Relaxed crystal structures

GaBr (Cmcm), relaxed in r2SCAN+D4:
{"group": "Cmcm", "cell": {"a": 4.411, "b": 11.407, "c": 4.254}, "sites": [["Ga", "4c", 0, 0.1064, 0.25], ["Br", "4c", 0, 0.3503, 0.25]]}

GaI (Cmcm), relaxed in r2SCAN+rVV10:
{"group": "Cmcm", "cell": {"a": 4.089, "b": 14.848, "c": 4.573}, "sites": [["Ga", "4c", 0, 0.029, 0.25], ["I", "4c", 0, 0.6533, 0.25]]}

AtBr (Cmc21), relaxed in r2SCAN+D4:
{"group": "Cmc2_1", "cell": {"a": 8.219, "b": 9.668, "c": 4.356}, "sites": [["At", "4a", 0, 0.1233, 0], ["Br", "4a", 0, 0.3572, 0.3381]]}

HgSe (P63mc), relaxed in r2SCAN+D4:
{"group": "P6_3mc", "cell": {"a": 4.354, "c": 7.123}, "sites": [["Hg", "2b", "1/3", "2/3", 0], ["Se", "2b", "1/3", "2/3", 0.3755]]}

HgSe (Cmcm), relaxed in r2SCAN+D4:
{"group": "Cmcm", "cell": {"a": 4.732, "b": 7.04, "c": 7.125}, "sites": [["Hg", "4a", 0, 0, 0], ["Se", "4c", 0, 0.2459, 0.25]]}

AtI (Cmc21), relaxed in r2SCAN+D4:
{"group": "Cmc2_1", "cell": {"a": 4.469, "b": 19.814, "c": 4.501}, "sites": [["At", "4a", 0, 0.0617, 0], ["I", "4a", 0, 0.1852, 0.337]]}
